Relaxed structures: Pm-3m NiAl(111) on Pnma Sr2Ge(100)

7 cells of NiAl(111) on 2 of Sr2Ge(100), with [12-3] along [010]; the film is strained by +3.4% and −3.8% in the plane and +0.4% along its normal. The learned potential PET-MAD placed the film on the substrate, for up to three pairs of terminations. DFT then relaxed up to 6 Å on each side of the interface, with the rest of the substrate held and the rest of the film rigid, and the same atoms of each slab alone.

The interface (49 Al, 24 Ge, 49 Ni and 48 Sr atoms), relaxed in r2SCAN+rVV10:
170
Lattice="-10.2805 0 0 -5.1402 -9.5694 0 0 0 50.4" pbc="T T F"
Sr -8.994 -1.841 7.623
Sr -3.854 -1.841 7.623
Sr -8.996 -5.787 8.106
Sr -3.856 -5.787 8.106
Ge -11.565 -3.706 8.854
Ge -6.424 -3.706 8.854
Ge -14.133 -8.588 9.327
Ge -8.993 -8.588 9.327
Sr -6.422 -0.573 9.978
Sr -1.282 -0.573 9.978
Sr -11.559 -6.454 10.954
Sr -6.419 -6.454 10.954
Sr -8.991 -3.097 11.316
Sr -3.851 -3.097 11.316
Sr -14.136 -8.824 12.481
Sr -8.996 -8.824 12.481
Ge -8.995 -5.759 13.239
Ge -3.855 -5.759 13.239
Ge -6.425 -0.974 13.182
Ge -1.285 -0.974 13.182
Sr -11.566 -4.032 14.006
Sr -6.425 -4.032 14.006
Sr -11.566 -7.893 15.088
Sr -6.425 -7.893 15.088
Sr -8.995 -1.677 15.389
Sr -3.855 -1.677 15.389
Sr -8.995 -5.537 16.471
Sr -3.855 -5.537 16.471
Ge -11.566 -3.81 17.237
Ge -6.425 -3.81 17.237
Ge -14.136 -8.595 17.294
Ge -8.995 -8.595 17.294
Sr -6.425 -0.753 18.061
Sr -1.285 -0.753 18.061
Sr -11.566 -6.461 19.143
Sr -6.425 -6.461 19.143
Sr -8.995 -3.108 19.444
Sr -3.855 -3.108 19.444
Sr -14.136 -8.817 20.526
Sr -8.995 -8.817 20.526
Ge -8.995 -5.759 21.35
Ge -3.855 -5.759 21.35
Ge -6.425 -0.974 21.293
Ge -1.285 -0.974 21.293
Sr -11.566 -4.032 22.116
Sr -6.425 -4.032 22.116
Sr -11.566 -7.893 23.198
Sr -6.425 -7.893 23.198
Sr -8.995 -1.677 23.499
Sr -3.855 -1.677 23.499
Sr -8.995 -5.537 24.581
Sr -3.855 -5.537 24.581
Ge -11.566 -3.81 25.348
Ge -6.425 -3.81 25.348
Ge -14.136 -8.595 25.405
Ge -8.995 -8.595 25.405
Sr -6.382 -0.774 26.231
Sr -1.316 -0.746 26.185
Sr -11.476 -6.582 27.115
Sr -6.469 -6.556 27.171
Sr -9.062 -3.109 27.466
Sr -3.653 -3.146 27.609
Sr -14.218 -9.012 28.633
Sr -8.872 -9.151 29.122
Ge -3.813 -5.883 29.089
Ge -1.194 -1.192 29.315
Ge -6.569 -0.912 29.329
Ge -8.842 -5.896 29.43
Sr -6.527 -3.882 29.885
Sr -11.192 -3.993 30.359
Sr -11.593 -7.622 30.566
Sr -6.064 -7.469 31.181
Al -3.93 -5.044 31.436
Al -1.258 -1.369 32.052
Al -7.803 -0.579 32.088
Al -8.507 -4.742 32.225
Al -4.774 -2.78 32.337
Al -9.158 -8.559 32.459
Al -12.153 -5.772 32.748
Ni -6.152 -4.823 33.058
Ni -2.609 -3.445 33.083
Ni -9.299 -2.259 33.104
Ni -13.661 -7.636 33.154
Ni -5.606 -0.741 33.226
Ni -9.961 -6.314 33.33
Ni -7.049 -9.037 33.379
Al -15.055 -9.516 33.806
Al -7.037 -2.688 33.785
Al -11.45 -8.141 33.914
Al -7.67 -6.741 33.94
Al -10.661 -4.025 33.93
Al -3.349 -1.257 33.947
Al -4.069 -5.425 34.071
Ni -8.43 -4.511 34.74
Ni -1.121 -1.768 34.678
Ni -7.733 -0.461 34.716
Ni -5.512 -7.305 34.754
Ni -4.796 -3.125 34.791
Ni -9.202 -8.589 34.88
Ni -12.106 -5.924 35.032
Al -13.576 -7.777 35.606
Al -6.213 -5.007 35.587
Al -2.554 -3.619 35.578
Al -9.174 -2.276 35.568
Al -5.509 -0.888 35.622
Al -6.948 -9.119 35.688
Al -9.856 -6.35 35.682
Ni -11.339 -8.209 36.447
Ni -7.636 -6.848 36.441
Ni -10.612 -4.105 36.449
Ni -6.946 -2.76 36.365
Ni -3.273 -1.404 36.427
Ni -9.849 -0.045 36.376
Ni -3.988 -5.509 36.491
Al -1.028 -1.849 37.245
Al -9.105 -8.687 37.304
Al -5.428 -7.339 37.265
Al -8.366 -4.575 37.262
Al -4.712 -3.224 37.265
Al -7.646 -0.499 37.254
Al -12.034 -5.953 37.359
Ni -6.878 -9.159 38.098
Ni -13.487 -7.792 38.098
Ni -9.815 -6.424 38.098
Ni -6.144 -5.057 38.098
Ni -2.472 -3.69 38.098
Ni -9.081 -2.323 38.098
Ni -5.409 -0.956 38.098
Al -11.253 -8.274 38.946
Al -7.582 -6.907 38.946
Al -3.91 -5.539 38.946
Al -10.519 -4.172 38.946
Al -6.847 -2.805 38.946
Al -3.176 -1.438 38.946
Al -9.785 -0.071 38.946
Ni -9.022 -8.753 39.741
Ni -5.35 -7.386 39.741
Ni -11.959 -6.019 39.741
Ni -8.287 -4.652 39.741
Ni -4.616 -3.285 39.741
Ni -11.225 -1.918 39.741
Ni -7.553 -0.551 39.741
Al -6.797 -9.229 40.543
Al -13.406 -7.862 40.543
Al -9.734 -6.495 40.543
Al -6.062 -5.128 40.543
Al -2.391 -3.761 40.543
Al -9 -2.394 40.543
Al -5.328 -1.026 40.543
Ni -11.157 -8.355 41.44
Ni -7.486 -6.988 41.44
Ni -3.814 -5.621 41.44
Ni -10.423 -4.253 41.44
Ni -6.751 -2.887 41.44
Ni -3.08 -1.519 41.44
Ni -9.689 -0.152 41.44
Al -8.948 -8.822 42.29
Al -5.277 -7.455 42.29
Al -11.886 -6.088 42.29
Al -8.214 -4.72 42.29
Al -4.543 -3.353 42.29
Al -11.152 -1.986 42.29
Al -7.48 -0.619 42.29
Ni -6.694 -9.313 42.805
Ni -13.303 -7.946 42.805
Ni -9.632 -6.579 42.805
Ni -5.96 -5.212 42.805
Ni -2.288 -3.845 42.805
Ni -8.897 -2.478 42.805
Ni -5.226 -1.111 42.805

The strained slab of Pm-3m NiAl(111) alone (49 Al and 49 Ni atoms), relaxed in r2SCAN+rVV10:
98
Lattice="-10.2805 0 0 -5.1402 -9.5694 0 0 0 24" pbc="T T F"
Al -9.197 -8.566 6.761
Al -5.525 -7.199 6.761
Al -12.134 -5.832 6.761
Al -8.463 -4.465 6.761
Al -4.791 -3.098 6.761
Al -1.119 -1.731 6.761
Al -7.728 -0.364 6.761
Ni -6.994 -9.009 7.618
Ni -13.603 -7.642 7.618
Ni -9.931 -6.275 7.618
Ni -6.26 -4.908 7.618
Ni -2.588 -3.541 7.618
Ni -9.197 -2.174 7.618
Ni -5.525 -0.807 7.618
Al -15.047 -9.497 8.288
Al -11.376 -8.13 8.288
Al -7.704 -6.763 8.288
Al -4.032 -5.396 8.289
Al -10.641 -4.028 8.288
Al -6.97 -2.661 8.288
Al -3.298 -1.294 8.288
Ni -9.16 -8.615 9.207
Ni -5.488 -7.249 9.207
Ni -12.097 -5.881 9.207
Ni -8.425 -4.514 9.207
Ni -4.754 -3.147 9.207
Ni -1.082 -1.78 9.207
Ni -7.691 -0.413 9.207
Al -6.923 -9.112 10.025
Al -13.532 -7.745 10.025
Al -9.86 -6.378 10.025
Al -6.188 -5.011 10.025
Al -2.517 -3.644 10.025
Al -9.126 -2.276 10.024
Al -5.454 -0.91 10.025
Ni -11.299 -8.244 10.836
Ni -7.627 -6.877 10.836
Ni -3.956 -5.51 10.836
Ni -10.564 -4.143 10.836
Ni -6.893 -2.776 10.836
Ni -3.221 -1.409 10.836
Ni -9.83 -0.041 10.836
Al -9.071 -8.71 11.679
Al -5.4 -7.343 11.679
Al -12.008 -5.976 11.679
Al -8.337 -4.609 11.678
Al -4.665 -3.241 11.678
Al -11.274 -1.874 11.678
Al -7.603 -0.507 11.678
Ni -6.843 -9.183 12.499
Ni -13.452 -7.816 12.499
Ni -9.78 -6.448 12.499
Ni -6.109 -5.081 12.499
Ni -2.437 -3.714 12.499
Ni -9.046 -2.347 12.499
Ni -5.375 -0.98 12.499
Al -11.218 -8.297 13.348
Al -7.547 -6.931 13.348
Al -3.875 -5.563 13.348
Al -10.484 -4.196 13.348
Al -6.812 -2.829 13.348
Al -3.141 -1.462 13.348
Al -9.75 -0.095 13.348
Ni -8.987 -8.777 14.142
Ni -5.315 -7.41 14.142
Ni -11.924 -6.043 14.142
Ni -8.253 -4.676 14.142
Ni -4.581 -3.309 14.142
Ni -11.19 -1.942 14.142
Ni -7.518 -0.575 14.142
Al -6.762 -9.253 14.944
Al -13.371 -7.886 14.944
Al -9.699 -6.519 14.944
Al -6.027 -5.152 14.944
Al -2.356 -3.785 14.944
Al -8.965 -2.418 14.944
Al -5.293 -1.05 14.944
Ni -11.122 -8.379 15.841
Ni -7.451 -7.012 15.841
Ni -3.779 -5.645 15.841
Ni -10.388 -4.277 15.841
Ni -6.716 -2.91 15.841
Ni -3.045 -1.543 15.841
Ni -9.654 -0.176 15.841
Al -8.914 -8.846 16.692
Al -5.242 -7.479 16.692
Al -11.851 -6.112 16.692
Al -8.179 -4.744 16.692
Al -4.508 -3.377 16.692
Al -11.117 -2.01 16.692
Al -7.445 -0.643 16.692
Ni -6.66 -9.338 17.206
Ni -13.268 -7.97 17.206
Ni -9.597 -6.603 17.206
Ni -5.925 -5.236 17.206
Ni -2.254 -3.869 17.206
Ni -8.862 -2.502 17.206
Ni -5.191 -1.135 17.206
